Relaxed crystal structures

Ca2YSi5 (Amm2), relaxed in r2SCAN+rVV10:
{"group": "Amm2", "cell": {"a": 4.189, "b": 11.71, "c": 6.881}, "sites": [["Y", "2a", 0, 0, 0.66], ["Ca", "4d", 0, 0.1691, 0.1805], ["Si", "2b", 0.5, 0, 0.3288], ["Si", "4e", 0.5, 0.149, 0.8546], ["Si", "4e", 0.5, 0.1692, 0.5121]]}

Sr7LaSi16 (P6/mmm), relaxed in r2SCAN+rVV10:
{"group": "P6/mmm", "cell": {"a": 8.173, "c": 9.249}, "sites": [["La", "1a", 0, 0, 0], ["Sr", "1b", 0, 0, 0.5], ["Sr", "3f", 0.5, 0, 0], ["Sr", "3g", 0.5, 0, 0.5], ["Si", "4h", "1/3", "2/3", 0.2503], ["Si", "12o", 0.1662, 0.3324, 0.2484]]}

Sr16NiGa4Si27 (P-6m2), relaxed in r2SCAN+rVV10:
{"group": "P-6m2", "cell": {"a": 16.375, "c": 4.668}, "sites": [["Sr", "1e", "2/3", "1/3", 0], ["Sr", "3j", 0.165, 0.835, 0], ["Sr", "3j", 0.4166, 0.5834, 0], ["Sr", "3j", 0.9172, 0.0828, 0], ["Sr", "6l", 0.9146, 0.5852, 0], ["Ni", "1b", 0, 0, 0.5], ["Ga", "1d", "1/3", "2/3", 0.5], ["Ga", "3k", 0.5003, 0.4997, 0.5], ["Si", "3k", 0.2484, 0.7516, 0.5], ["Si", "3k", 0.7508, 0.2492, 0.5], ["Si", "6m", 0.2454, -0.0027, 0.5], ["Si", "3k", 0.078, 0.922, 0.5], ["Si", "3k", 0.5847, 0.4153, 0.5], ["Si", "3k", 0.8343, 0.1657, 0.5], ["Si", "6m", 0.0826, 0.4138, 0.5]]}

Ba7LaSi16 (P-3m1), relaxed in r2SCAN+rVV10:
{"group": "P-3m1", "cell": {"a": 8.092, "c": 10.459}, "sites": [["La", "1a", 0, 0, 0], ["Ba", "1b", 0, 0, 0.5], ["Ba", "3e", 0.5, 0, 0], ["Ba", "3f", 0.5, 0, 0.5], ["Si", "2d", "1/3", "2/3", 0.2728], ["Si", "2d", "1/3", "2/3", 0.7808], ["Si", "6i", 0.1639, 0.8361, 0.2128], ["Si", "6i", 0.166, 0.834, 0.7209]]}

Sr16CoCuSi30 (Pmm2), relaxed in r2SCAN+rVV10:
{"group": "Pmm2", "cell": {"a": 4.088, "b": 9.339, "c": 28.126}, "sites": [["Sr", "2g", 0, 0.2468, 0.0833], ["Sr", "2h", 0.5, 0.2494, 0.2091], ["Sr", "2g", 0, 0.2504, 0.3347], ["Sr", "2h", 0.5, 0.2488, 0.4594], ["Sr", "2g", 0, 0.2514, 0.5843], ["Sr", "2h", 0.5, 0.2501, 0.7093], ["Sr", "2g", 0, 0.2495, 0.8345], ["Sr", "2h", 0.5, 0.2509, 0.9592], ["Co", "1a", 0, 0, 0.0027], ["Si", "1c", 0.5, 0, 0.0374], ["Si", "1c", 0.5, 0, 0.1245], ["Si", "1a", 0, 0, 0.1681], ["Si", "1a", 0, 0, 0.2515], ["Si", "1c", 0.5, 0, 0.2922], ["Si", "1c", 0.5, 0, 0.3758], ["Si", "1a", 0, 0, 0.4175], ["Si", "1a", 0, 0, 0.5017], ["Si", "1c", 0.5, 0, 0.5432], ["Si", "1c", 0.5, 0, 0.6266], ["Si", "1a", 0, 0, 0.6679], ["Si", "1a", 0, 0, 0.7515], ["Si", "1c", 0.5, 0, 0.7923], ["Si", "1c", 0.5, 0, 0.8763], ["Si", "1a", 0, 0, 0.9237], ["Si", "1b", 0, 0.5, 0.0011], ["Si", "1d", 0.5, 0.5, 0.0425], ["Si", "1d", 0.5, 0.5, 0.1263], ["Si", "1b", 0, 0.5, 0.1677], ["Si", "1b", 0, 0.5, 0.2516], ["Si", "1d", 0.5, 0.5, 0.2924], ["Si", "1d", 0.5, 0.5, 0.3761], ["Si", "1b", 0, 0.5, 0.4209], ["Cu", "1b", 0, 0.5, 0.5028], ["Si", "1d", 0.5, 0.5, 0.5403], ["Si", "1d", 0.5, 0.5, 0.6247], ["Si", "1b", 0, 0.5, 0.6674], ["Si", "1b", 0, 0.5, 0.7509], ["Si", "1d", 0.5, 0.5, 0.7917], ["Si", "1d", 0.5, 0.5, 0.8751], ["Si", "1b", 0, 0.5, 0.9169]]}

Sr3Si4As (R-3m), relaxed in r2SCAN+rVV10:
{"group": "R-3m", "cell": {"a": 4.022, "c": 42.974}, "sites": [["Sr", "3a", 0, 0, 0], ["Sr", "6c", 0, 0, 0.1211], ["As", "3b", 0, 0, 0.5], ["Si", "6c", 0, 0, 0.3836], ["Si", "6c", 0, 0, 0.265]]}

La8Ga7Si9 (P-6m2), relaxed in r2SCAN+rVV10:
{"group": "P-6m2", "cell": {"a": 8.329, "c": 8.848}, "sites": [["La", "2h", "1/3", "2/3", 0.2485], ["La", "6n", 0.8347, 0.1653, 0.2469], ["Si", "1a", 0, 0, 0], ["Ga", "3j", 0.4996, 0.5004, 0], ["Ga", "1b", 0, 0, 0.5], ["Ga", "3k", 0.4998, 0.5002, 0.5], ["Si", "1e", "2/3", "1/3", 0], ["Si", "3j", 0.1647, 0.8353, 0], ["Si", "1f", "2/3", "1/3", 0.5], ["Si", "3k", 0.1664, 0.8336, 0.5]]}

Ba16NiZn2Si29 (Pmm2), relaxed in r2SCAN+rVV10:
{"group": "Pmm2", "cell": {"a": 4.128, "b": 10.182, "c": 28.442}, "sites": [["Ba", "2g", 0, 0.2485, 0.0833], ["Ba", "2h", 0.5, 0.2461, 0.2078], ["Ba", "2g", 0, 0.2488, 0.3356], ["Ba", "2h", 0.5, 0.2541, 0.4591], ["Ba", "2g", 0, 0.2523, 0.5861], ["Ba", "2h", 0.5, 0.2515, 0.7098], ["Ba", "2g", 0, 0.2508, 0.8344], ["Ba", "2h", 0.5, 0.2509, 0.9584], ["Ni", "1a", 0, 0, 0.0015], ["Si", "1c", 0.5, 0, 0.0373], ["Si", "1c", 0.5, 0, 0.1232], ["Si", "1a", 0, 0, 0.1673], ["Si", "1a", 0, 0, 0.2515], ["Si", "1c", 0.5, 0, 0.2926], ["Si", "1c", 0.5, 0, 0.3757], ["Si", "1a", 0, 0, 0.4185], ["Zn", "1a", 0, 0, 0.5035], ["Si", "1c", 0.5, 0, 0.5438], ["Si", "1c", 0.5, 0, 0.6271], ["Si", "1a", 0, 0, 0.6683], ["Si", "1a", 0, 0, 0.7512], ["Si", "1c", 0.5, 0, 0.7921], ["Si", "1c", 0.5, 0, 0.8756], ["Si", "1a", 0, 0, 0.9216], ["Si", "1b", 0, 0.5, 0.0009], ["Si", "1d", 0.5, 0.5, 0.0415], ["Si", "1d", 0.5, 0.5, 0.1246], ["Si", "1b", 0, 0.5, 0.1673], ["Zn", "1b", 0, 0.5, 0.2522], ["Si", "1d", 0.5, 0.5, 0.2925], ["Si", "1d", 0.5, 0.5, 0.3759], ["Si", "1b", 0, 0.5, 0.4182], ["Si", "1b", 0, 0.5, 0.5019], ["Si", "1d", 0.5, 0.5, 0.543], ["Si", "1d", 0.5, 0.5, 0.6262], ["Si", "1b", 0, 0.5, 0.6677], ["Si", "1b", 0, 0.5, 0.7513], ["Si", "1d", 0.5, 0.5, 0.7929], ["Si", "1d", 0.5, 0.5, 0.8761], ["Si", "1b", 0, 0.5, 0.9173]]}

Ba16NiZn2Si29 (Pmm2), relaxed in PBEsol:
{"group": "Pmm2", "cell": {"a": 4.108, "b": 10.002, "c": 28.376}, "sites": [["Ba", "2g", 0, 0.2491, 0.0833], ["Ba", "2h", 0.5, 0.246, 0.2078], ["Ba", "2g", 0, 0.2488, 0.3355], ["Ba", "2h", 0.5, 0.2543, 0.459], ["Ba", "2g", 0, 0.2524, 0.5861], ["Ba", "2h", 0.5, 0.2515, 0.7098], ["Ba", "2g", 0, 0.2507, 0.8344], ["Ba", "2h", 0.5, 0.2512, 0.9585], ["Ni", "1a", 0, 0, 0.0015], ["Si", "1c", 0.5, 0, 0.0373], ["Si", "1c", 0.5, 0, 0.123], ["Si", "1a", 0, 0, 0.1671], ["Si", "1a", 0, 0, 0.2512], ["Si", "1c", 0.5, 0, 0.2926], ["Si", "1c", 0.5, 0, 0.3757], ["Si", "1a", 0, 0, 0.4184], ["Zn", "1a", 0, 0, 0.5032], ["Si", "1c", 0.5, 0, 0.5436], ["Si", "1c", 0.5, 0, 0.6269], ["Si", "1a", 0, 0, 0.6683], ["Si", "1a", 0, 0, 0.7513], ["Si", "1c", 0.5, 0, 0.7924], ["Si", "1c", 0.5, 0, 0.8759], ["Si", "1a", 0, 0, 0.9218], ["Si", "1b", 0, 0.5, 0.0008], ["Si", "1d", 0.5, 0.5, 0.0416], ["Si", "1d", 0.5, 0.5, 0.1247], ["Si", "1b", 0, 0.5, 0.1673], ["Zn", "1b", 0, 0.5, 0.252], ["Si", "1d", 0.5, 0.5, 0.2924], ["Si", "1d", 0.5, 0.5, 0.3757], ["Si", "1b", 0, 0.5, 0.4181], ["Si", "1b", 0, 0.5, 0.5017], ["Si", "1d", 0.5, 0.5, 0.543], ["Si", "1d", 0.5, 0.5, 0.6261], ["Si", "1b", 0, 0.5, 0.6677], ["Si", "1b", 0, 0.5, 0.7512], ["Si", "1d", 0.5, 0.5, 0.7929], ["Si", "1d", 0.5, 0.5, 0.8761], ["Si", "1b", 0, 0.5, 0.9175]]}

Sr2LaSi5 (Cmcm), relaxed in r2SCAN+rVV10:
{"group": "Cmcm", "cell": {"a": 4.674, "b": 39.232, "c": 4.057}, "sites": [["Sr", "4c", 0, 0.455, 0.25], ["Sr", "4c", 0, 0.6348, 0.25], ["La", "4c", 0, 0.281, 0.25], ["Si", "4c", 0, 0.0148, 0.25], ["Si", "4c", 0, 0.0748, 0.25], ["Si", "4c", 0, 0.8952, 0.25], ["Si", "4c", 0, 0.8339, 0.25], ["Si", "4c", 0, 0.2008, 0.25]]}

Sr7LaSi16 (Cmmm), relaxed in r2SCAN+rVV10:
{"group": "Cmmm", "cell": {"a": 7.95, "b": 14.786, "c": 9.203}, "sites": [["Sr", "2a", 0, 0, 0], ["Sr", "2b", 0.5, 0, 0], ["Sr", "2c", 0.5, 0, 0.5], ["Sr", "4e", 0.25, 0.25, 0], ["Sr", "4f", 0.25, 0.25, 0.5], ["La", "2d", 0, 0, 0.5], ["Si", "8n", 0, 0.1679, 0.2511], ["Si", "8n", 0, 0.3319, 0.2498], ["Si", "16r", 0.2489, 0.0812, 0.2522]]}
